Relaxed surfaces of Ti2AuB3 (P-3m1)

Miller indices refer to the conventional cell with roughly a = 3.0 Å, c = 16.4 Å. A slab's termination, or an adsorbate's site, needn't be the most stable one. Unless it was free, the lattice is the bulk crystal's, which may come from another functional.

A (0001) slab (2 Au, 6 B and 4 Ti atoms), relaxed in r2SCAN:
12
Lattice="3.0282 0 0 -1.5141 2.6225 0 0 0 28.5644" pbc="T T F"
Au 1.514 0.874 7.4
Ti 0 0 9.511
B 0 1.748 11.045
B 1.514 0.874 11.063
Ti 0 0 12.664
B 1.514 0.874 14.285
B 0 1.748 14.279
Ti 0 0 15.9
B 1.514 0.874 17.519
B 0 1.748 17.501
Ti 0 0 19.054
Au 0 1.748 21.165

A (0001) slab with H added as an adsorbate (6 Au, 18 B, 1 H and 12 Ti atoms), relaxed in r2SCAN with the first 30 atoms held:
37
Lattice="0 5.245 0 -4.5423 2.6225 0 0 0 28.5644" pbc="T T F"
Au -1.514 0.874 6.15
Au -3.028 3.497 6.15
Au 0 3.497 6.15
Ti 0 0 8.261
Ti -1.514 2.622 8.261
Ti -3.028 5.245 8.261
B -1.514 0.874 9.813
B -3.028 1.748 9.795
B 0 1.748 9.795
B -3.028 3.497 9.813
B 0 3.497 9.813
B -1.514 4.371 9.795
Ti 0 0 11.414
Ti -1.514 2.622 11.414
Ti -3.028 5.245 11.414
B -1.514 0.874 13.035
B -3.028 1.748 13.029
B 0 1.748 13.029
B -3.028 3.497 13.035
B 0 3.497 13.035
B -1.514 4.371 13.029
Ti 0 0 14.65
Ti -1.514 2.622 14.65
Ti -3.028 5.245 14.65
B -1.514 0.874 16.269
B -3.028 1.748 16.251
B 0 1.748 16.251
B -3.028 3.497 16.269
B 0 3.497 16.269
B -1.514 4.371 16.251
Ti 0 0.027 17.809
Ti -1.491 2.609 17.809
Ti -3.051 5.232 17.809
Au -3.028 1.748 19.886
Au -1.514 4.371 19.886
Au 0 1.748 20.038
H 0 1.748 21.687

A (0001) slab with H added as an adsorbate (6 Au, 18 B, 1 H and 12 Ti atoms), relaxed in r2SCAN with the first 30 atoms held:
37
Lattice="0 5.245 0 -4.5423 2.6225 0 0 0 28.5644" pbc="T T F"
Au -1.514 0.874 6.15
Au -3.028 3.497 6.15
Au 0 3.497 6.15
Ti 0 0 8.261
Ti -1.514 2.622 8.261
Ti -3.028 5.245 8.261
B -1.514 0.874 9.813
B -3.028 1.748 9.795
B 0 1.748 9.795
B -3.028 3.497 9.813
B 0 3.497 9.813
B -1.514 4.371 9.795
Ti 0 0 11.414
Ti -1.514 2.622 11.414
Ti -3.028 5.245 11.414
B -1.514 0.874 13.035
B -3.028 1.748 13.029
B 0 1.748 13.029
B -3.028 3.497 13.035
B 0 3.497 13.035
B -1.514 4.371 13.029
Ti 0 0 14.65
Ti -1.514 2.622 14.65
Ti -3.028 5.245 14.65
B -1.514 0.874 16.269
B -3.028 1.748 16.251
B 0 1.748 16.251
B -3.028 3.497 16.269
B 0 3.497 16.269
B -1.514 4.371 16.251
Ti 0 0 17.811
Ti -1.535 2.622 17.805
Ti -3.008 5.245 17.805
Au 0 1.753 19.874
Au -1.446 4.4 19.966
Au -3.096 7.023 19.966
H 0 4.319 21.186

A (0001) slab with H added as an adsorbate (6 Au, 18 B, 1 H and 12 Ti atoms), relaxed in r2SCAN with the first 30 atoms held:
37
Lattice="0 5.245 0 -4.5423 2.6225 0 0 0 28.5644" pbc="T T F"
Au -1.514 0.874 6.15
Au -3.028 3.497 6.15
Au 0 3.497 6.15
Ti 0 0 8.261
Ti -1.514 2.622 8.261
Ti -3.028 5.245 8.261
B -1.514 0.874 9.813
B -3.028 1.748 9.795
B 0 1.748 9.795
B -3.028 3.497 9.813
B 0 3.497 9.813
B -1.514 4.371 9.795
Ti 0 0 11.414
Ti -1.514 2.622 11.414
Ti -3.028 5.245 11.414
B -1.514 0.874 13.035
B -3.028 1.748 13.029
B 0 1.748 13.029
B -3.028 3.497 13.035
B 0 3.497 13.035
B -1.514 4.371 13.029
Ti 0 0 14.65
Ti -1.514 2.622 14.65
Ti -3.028 5.245 14.65
B -1.514 0.874 16.269
B -3.028 1.748 16.251
B 0 1.748 16.251
B -3.028 3.497 16.269
B 0 3.497 16.269
B -1.514 4.371 16.251
Ti -0.052 0.03 17.814
Ti -1.514 2.562 17.814
Ti -2.976 5.275 17.814
H -1.514 0.874 18.699
Au -3.27 1.888 20.036
Au -1.514 4.092 20.036
Au -4.301 4.51 20.036

A (0001) slab with CO added as an adsorbate (6 Au, 18 B, 1 C, 1 O and 12 Ti atoms), relaxed in r2SCAN with the first 30 atoms held:
38
Lattice="0 5.245 0 -4.5423 2.6225 0 0 0 28.5644" pbc="T T F"
Au -1.514 0.874 6.15
Au -3.028 3.497 6.15
Au 0 3.497 6.15
Ti 0 0 8.261
Ti -1.514 2.622 8.261
Ti -3.028 5.245 8.261
B -1.514 0.874 9.813
B -3.028 1.748 9.795
B 0 1.748 9.795
B -3.028 3.497 9.813
B 0 3.497 9.813
B -1.514 4.371 9.795
Ti 0 0 11.414
Ti -1.514 2.622 11.414
Ti -3.028 5.245 11.414
B -1.514 0.874 13.035
B -3.028 1.748 13.029
B 0 1.748 13.029
B -3.028 3.497 13.035
B 0 3.497 13.035
B -1.514 4.371 13.029
Ti 0 0 14.65
Ti -1.514 2.622 14.65
Ti -3.028 5.245 14.65
B -1.514 0.874 16.269
B -3.028 1.748 16.251
B 0 1.748 16.251
B -3.028 3.497 16.269
B 0 3.497 16.269
B -1.514 4.371 16.251
Ti -4.523 2.611 17.8
Ti -1.533 2.612 17.8
Ti -3.028 5.267 17.8
Au 0 1.748 19.881
Au -1.514 4.37 19.881
Au -3.029 1.749 20.098
C -3.031 6.981 22.145
O -3.035 6.958 23.282

A (0001) slab with CO added as an adsorbate (6 Au, 18 B, 1 C, 1 O and 12 Ti atoms), relaxed in r2SCAN with the first 30 atoms held:
38
Lattice="0 5.245 0 -4.5423 2.6225 0 0 0 28.5644" pbc="T T F"
Au -1.514 0.874 6.15
Au -3.028 3.497 6.15
Au 0 3.497 6.15
Ti 0 0 8.261
Ti -1.514 2.622 8.261
Ti -3.028 5.245 8.261
B -1.514 0.874 9.813
B -3.028 1.748 9.795
B 0 1.748 9.795
B -3.028 3.497 9.813
B 0 3.497 9.813
B -1.514 4.371 9.795
Ti 0 0 11.414
Ti -1.514 2.622 11.414
Ti -3.028 5.245 11.414
B -1.514 0.874 13.035
B -3.028 1.748 13.029
B 0 1.748 13.029
B -3.028 3.497 13.035
B 0 3.497 13.035
B -1.514 4.371 13.029
Ti 0 0 14.65
Ti -1.514 2.622 14.65
Ti -3.028 5.245 14.65
B -1.514 0.874 16.269
B -3.028 1.748 16.251
B 0 1.748 16.251
B -3.028 3.497 16.269
B 0 3.497 16.269
B -1.514 4.371 16.251
Ti 0 0 17.793
Ti -1.507 2.639 17.809
Ti -3.039 5.23 17.809
Au -3.009 1.737 19.886
Au -1.484 4.349 19.968
Au -4.509 4.355 19.968
C -0.687 0.396 21.86
O -0.601 0.347 22.998
